Relaxed structures: P-3m1 SnS2(0001) on F-43m AlSb(110)

12 cells of SnS2(0001) on 5 of AlSb(110), with [1-210] along [1-11]; the film is strained by −0.9% and −2.9% in the plane and +1.6% along its normal. The learned potential PET-MAD placed the film on the substrate, for up to three pairs of terminations. DFT then relaxed up to 6 Å on each side of the interface, with the rest of the substrate held and the rest of the film rigid, and the same atoms of each slab alone.

The interface (55 Al, 96 S, 55 Sb and 48 Sn atoms), relaxed in r2SCAN+rVV10:
254
Lattice="-8.7189 6.1652 0 -4.3594 -12.3304 0 0 0 60.48" pbc="T T F"
Sb -6.543 -10.596 7.385
Sb -10.903 -4.431 7.385
Sb -6.543 -4.431 7.385
Sb -2.184 -4.431 7.385
Sb -6.543 1.735 7.385
Al -4.366 -11.844 8.195
Al -8.726 -5.679 8.195
Al -4.366 -5.679 8.195
Al -8.726 0.486 8.195
Al -4.366 0.486 8.195
Al -6.537 -9.275 9.712
Al -10.896 -3.109 9.712
Al -6.537 -3.109 9.712
Al -2.177 -3.109 9.712
Al -6.537 3.056 9.712
Sb -8.717 -7.724 9.851
Sb -4.357 -7.724 9.851
Sb -8.717 -1.559 9.851
Sb -4.357 -1.559 9.851
Sb -8.717 4.606 9.851
Al -4.36 -12.31 12.011
Sb -6.538 -10.76 11.965
Al -8.72 -6.145 12.011
Al -4.36 -6.145 12.011
Sb -10.897 -4.595 11.965
Sb -6.538 -4.595 11.965
Sb -2.178 -4.595 11.965
Al -8.72 0.02 12.011
Al -4.36 0.02 12.011
Sb -6.538 1.571 11.965
Al -6.539 -9.248 14.168
Sb -8.719 -7.707 14.168
Sb -4.359 -7.707 14.168
Al -10.899 -3.083 14.168
Al -6.539 -3.083 14.168
Al -2.18 -3.083 14.168
Sb -8.719 -1.541 14.168
Sb -4.359 -1.541 14.168
Al -6.539 3.083 14.168
Sb -8.719 4.624 14.168
Al -8.719 -6.165 16.347
Al -4.359 -6.165 16.347
Sb -10.899 -4.624 16.347
Sb -6.539 -4.624 16.347
Sb -2.18 -4.624 16.347
Al -8.719 0 16.347
Al -4.359 0 16.347
Al 0 0 16.347
Sb -6.539 1.541 16.347
Sb -2.18 1.541 16.347
Al -6.539 -9.248 18.527
Sb -8.719 -7.707 18.527
Sb -4.359 -7.707 18.527
Al -10.899 -3.083 18.527
Al -6.539 -3.083 18.527
Al -2.18 -3.083 18.527
Sb -8.719 -1.541 18.527
Sb -4.359 -1.541 18.527
Al -6.539 3.083 18.527
Sb -8.719 4.624 18.527
Al -8.719 -6.165 20.707
Al -4.359 -6.165 20.707
Sb -10.899 -4.624 20.707
Sb -6.539 -4.624 20.707
Sb -2.18 -4.624 20.707
Al -8.719 0 20.707
Al -4.359 0 20.707
Al 0 0 20.707
Sb -6.539 1.541 20.707
Sb -2.18 1.541 20.707
Al -6.539 -9.248 22.887
Sb -8.719 -7.707 22.887
Sb -4.359 -7.707 22.887
Al -10.899 -3.083 22.887
Al -6.539 -3.083 22.887
Al -2.18 -3.083 22.887
Sb -8.719 -1.541 22.887
Sb -4.359 -1.541 22.887
Al -6.539 3.083 22.887
Sb -8.719 4.624 22.887
Sb -10.919 -4.681 24.99
Sb -2.155 -4.659 25.007
Al -4.387 0.014 25.048
Sb -6.556 -10.771 25.054
Al -8.728 -6.206 25.139
Al -4.353 -6.161 25.087
Sb -6.549 -4.647 25.102
Al -8.686 -0.028 25.063
Al -0.032 -0.011 25.091
Sb -6.545 1.573 25.067
Al -11.014 -3.165 27.138
Al -2.131 -3.065 27.114
Al -6.513 -9.241 27.243
Sb -8.775 -1.712 27.183
Sb -4.36 -1.605 27.2
Sb -4.357 -7.659 27.309
Al -6.534 -3.132 27.327
Al -6.559 3.095 27.271
Sb -8.713 4.67 27.323
Sb -8.716 -7.691 27.409
Al -8.764 0.351 28.765
Al -4.34 0.44 28.839
Sb -11.046 -4.38 29.447
Sb -2.091 -4.333 29.391
Al -4.404 -12.253 29.527
Sb -6.517 -10.615 29.477
Al -4.045 -6.064 29.486
Al -9.018 -5.986 29.542
Sb -6.522 -4.937 29.463
Sb -6.597 1.604 29.451
S -8.675 5.082 31.8
S -3.592 -6.348 31.855
S -9.569 -5.944 31.96
S -6.382 -4.129 31.961
S -9.303 -2.133 31.985
S -4.039 -9.879 32.054
S -6.82 -7.91 32.099
S -3.214 -2.611 32.098
S -8.932 1.352 32.056
S -6.013 -0.606 32.223
S -5.535 2.934 32.208
S -2.902 0.869 32.307
Sn -11.818 -5.64 33.404
Sn -5.615 -6.186 33.498
Sn -2.298 -4.548 33.466
Sn -8.49 -4.049 33.473
Sn -11.395 -2.083 33.488
Sn -7.705 3.076 33.527
Sn -8.13 -0.493 33.625
Sn -5.949 -9.736 33.726
Sn -8.807 -7.708 33.711
Sn -5.169 -2.448 33.728
Sn -1.993 -0.989 33.693
Sn -4.864 1.064 33.88
S -10.555 -3.991 34.924
S -10.973 -7.441 34.991
S -7.62 -5.897 35.032
S -4.359 -4.498 34.967
S -1.089 -2.912 35.013
S -10.276 -0.319 34.967
S -5.008 -11.666 35.088
S -4.689 -7.974 35.055
S -7.323 -2.419 35.081
S -6.992 1.248 35.182
S -7.948 -9.519 35.276
S -3.996 -0.874 35.307
S -3.892 -9.907 38.17
S -6.799 -7.852 38.17
S -3.529 -6.311 38.17
S -9.705 -5.797 38.17
S -6.435 -4.255 38.17
S -3.166 -2.714 38.17
S -9.342 -2.2 38.17
S -6.072 -0.659 38.17
S -2.803 0.882 38.17
S -8.978 1.396 38.17
S -5.709 2.937 38.17
S -8.615 4.992 38.17
Sn -5.953 -9.735 39.659
Sn -8.86 -7.68 39.659
Sn -5.59 -6.139 39.659
Sn -11.766 -5.625 39.659
Sn -2.321 -4.598 39.659
Sn -8.496 -4.084 39.659
Sn -5.227 -2.543 39.659
Sn -11.403 -2.029 39.659
Sn -1.957 -1.001 39.659
Sn -8.133 -0.488 39.659
Sn -4.863 1.054 39.659
Sn -7.77 3.109 39.659
S -5.109 -11.621 41.147
S -8.015 -9.566 41.147
S -4.746 -8.024 41.147
S -10.922 -7.51 41.147
S -7.652 -5.969 41.147
S -4.383 -4.428 41.147
S -10.558 -3.914 41.147
S -1.113 -2.887 41.147
S -7.289 -2.373 41.147
S -4.019 -0.831 41.147
S -10.195 -0.318 41.147
S -6.925 1.224 41.147
S -3.892 -9.907 44.192
S -6.799 -7.852 44.192
S -3.529 -6.311 44.192
S -9.705 -5.797 44.192
S -6.435 -4.255 44.192
S -3.166 -2.714 44.192
S -9.342 -2.2 44.192
S -6.072 -0.659 44.192
S -2.803 0.882 44.192
S -8.978 1.396 44.192
S -5.709 2.937 44.192
S -8.615 4.992 44.192
Sn -5.953 -9.735 45.681
Sn -8.86 -7.68 45.681
Sn -5.59 -6.139 45.681
Sn -11.766 -5.625 45.681
Sn -2.321 -4.598 45.681
Sn -8.496 -4.084 45.681
Sn -5.227 -2.543 45.681
Sn -11.403 -2.029 45.681
Sn -1.957 -1.001 45.681
Sn -8.133 -0.488 45.681
Sn -4.863 1.054 45.681
Sn -7.77 3.109 45.681
S -5.109 -11.621 47.169
S -8.015 -9.566 47.169
S -4.746 -8.024 47.169
S -10.922 -7.51 47.169
S -7.652 -5.969 47.169
S -4.383 -4.428 47.169
S -10.558 -3.914 47.169
S -1.113 -2.887 47.169
S -7.289 -2.373 47.169
S -4.019 -0.831 47.169
S -10.195 -0.318 47.169
S -6.925 1.224 47.169
S -3.907 -9.921 50.201
S -6.813 -7.866 50.201
S -3.544 -6.325 50.201
S -9.72 -5.811 50.201
S -6.45 -4.269 50.201
S -3.18 -2.728 50.201
S -9.356 -2.214 50.201
S -6.087 -0.673 50.201
S -2.817 0.868 50.201
S -8.993 1.382 50.201
S -5.723 2.923 50.201
S -8.63 4.978 50.201
Sn -5.966 -9.75 51.688
Sn -8.872 -7.695 51.688
Sn -5.603 -6.154 51.688
Sn -11.778 -5.64 51.688
Sn -2.333 -4.612 51.688
Sn -8.509 -4.098 51.688
Sn -5.239 -2.557 51.688
Sn -11.415 -2.043 51.688
Sn -1.97 -1.016 51.688
Sn -8.146 -0.502 51.688
Sn -4.876 1.039 51.688
Sn -7.782 3.094 51.688
S -5.121 -11.636 53.177
S -8.027 -9.581 53.177
S -4.758 -8.039 53.177
S -10.934 -7.526 53.177
S -7.664 -5.984 53.177
S -4.395 -4.443 53.177
S -10.57 -3.929 53.177
S -1.125 -2.902 53.177
S -7.301 -2.388 53.177
S -4.031 -0.847 53.177
S -10.207 -0.333 53.177
S -6.938 1.208 53.177

The strained slab of P-3m1 SnS2(0001) alone (96 S and 48 Sn atoms), relaxed in r2SCAN+rVV10:
144
Lattice="-8.7189 6.1652 0 -4.3594 -12.3304 0 0 0 34.56" pbc="T T F"
S -3.89 -9.891 6.774
S -6.797 -7.837 6.774
S -3.529 -6.295 6.776
S -9.704 -5.781 6.774
S -6.435 -4.242 6.773
S -3.165 -2.698 6.774
S -9.341 -2.185 6.774
S -6.072 -0.644 6.772
S -2.801 0.897 6.771
S -8.979 1.411 6.773
S -5.708 2.952 6.773
S -8.614 5.01 6.775
Sn -5.95 -9.722 8.261
Sn -8.856 -7.667 8.261
Sn -5.589 -6.125 8.262
Sn -11.762 -5.609 8.262
Sn -2.318 -4.583 8.262
Sn -8.493 -4.07 8.262
Sn -5.225 -2.529 8.261
Sn -11.399 -2.015 8.262
Sn -1.955 -0.986 8.262
Sn -8.13 -0.473 8.261
Sn -4.86 1.067 8.261
Sn -7.767 3.122 8.262
S -5.103 -11.608 9.748
S -8.011 -9.553 9.749
S -4.743 -8.011 9.749
S -10.916 -7.497 9.747
S -7.649 -5.957 9.749
S -4.38 -4.416 9.748
S -4.016 -0.82 9.749
S -10.554 -3.901 9.751
S -1.109 -2.873 9.751
S -7.285 -2.36 9.75
S -10.191 -0.304 9.75
S -6.92 1.236 9.75
S -3.911 -9.916 12.781
S -6.818 -7.861 12.781
S -3.548 -6.32 12.781
S -9.724 -5.806 12.781
S -6.454 -4.264 12.781
S -3.185 -2.723 12.781
S -9.361 -2.209 12.781
S -6.091 -0.668 12.781
S -2.821 0.873 12.781
S -8.997 1.387 12.781
S -5.728 2.928 12.781
S -8.634 4.983 12.781
Sn -5.972 -9.744 14.27
Sn -8.879 -7.689 14.27
Sn -5.609 -6.148 14.27
Sn -11.785 -5.634 14.27
Sn -2.339 -4.607 14.27
Sn -8.515 -4.093 14.27
Sn -5.246 -2.552 14.27
Sn -11.422 -2.038 14.27
Sn -1.976 -1.01 14.27
Sn -8.152 -0.497 14.27
Sn -4.883 1.045 14.27
Sn -7.789 3.1 14.27
S -5.128 -11.63 15.758
S -8.034 -9.575 15.758
S -4.765 -8.033 15.758
S -10.941 -7.519 15.758
S -7.671 -5.978 15.758
S -4.402 -4.437 15.758
S -10.577 -3.923 15.758
S -1.132 -2.896 15.758
S -7.308 -2.382 15.758
S -4.038 -0.84 15.758
S -10.214 -0.327 15.758
S -6.944 1.215 15.758
S -3.911 -9.916 18.803
S -6.818 -7.861 18.803
S -3.548 -6.32 18.803
S -9.724 -5.806 18.803
S -6.454 -4.264 18.803
S -3.185 -2.723 18.803
S -9.361 -2.209 18.803
S -6.091 -0.668 18.803
S -2.821 0.873 18.803
S -8.997 1.387 18.803
S -5.728 2.928 18.803
S -8.634 4.983 18.803
Sn -5.972 -9.744 20.292
Sn -8.879 -7.689 20.292
Sn -5.609 -6.148 20.292
Sn -11.785 -5.634 20.292
Sn -2.339 -4.607 20.292
Sn -8.515 -4.093 20.292
Sn -5.246 -2.552 20.292
Sn -11.422 -2.038 20.292
Sn -1.976 -1.01 20.292
Sn -8.152 -0.497 20.292
Sn -4.883 1.045 20.292
Sn -7.789 3.1 20.292
S -5.128 -11.63 21.78
S -8.034 -9.575 21.78
S -4.765 -8.033 21.78
S -10.941 -7.519 21.78
S -7.671 -5.978 21.78
S -4.402 -4.437 21.78
S -10.577 -3.923 21.78
S -1.132 -2.896 21.78
S -7.308 -2.382 21.78
S -4.038 -0.84 21.78
S -10.214 -0.327 21.78
S -6.944 1.215 21.78
S -3.926 -9.93 24.812
S -6.832 -7.875 24.812
S -3.563 -6.334 24.812
S -9.739 -5.82 24.812
S -6.469 -4.278 24.812
S -3.2 -2.737 24.812
S -9.375 -2.223 24.812
S -6.106 -0.682 24.812
S -2.836 0.859 24.812
S -9.012 1.373 24.812
S -5.742 2.914 24.812
S -8.649 4.969 24.812
Sn -5.985 -9.759 26.299
Sn -8.891 -7.704 26.299
Sn -5.622 -6.163 26.299
Sn -11.797 -5.649 26.299
Sn -2.352 -4.621 26.299
Sn -8.528 -4.107 26.299
Sn -5.258 -2.566 26.299
Sn -11.434 -2.052 26.299
Sn -1.989 -1.025 26.299
Sn -8.165 -0.511 26.299
Sn -4.895 1.03 26.299
Sn -7.801 3.085 26.299
S -5.14 -11.645 27.788
S -8.046 -9.59 27.788
S -4.777 -8.048 27.788
S -10.953 -7.535 27.788
S -7.683 -5.993 27.788
S -4.414 -4.452 27.788
S -10.589 -3.938 27.788
S -1.144 -2.911 27.788
S -7.32 -2.397 27.788
S -4.05 -0.856 27.788
S -10.226 -0.342 27.788
S -6.957 1.2 27.788
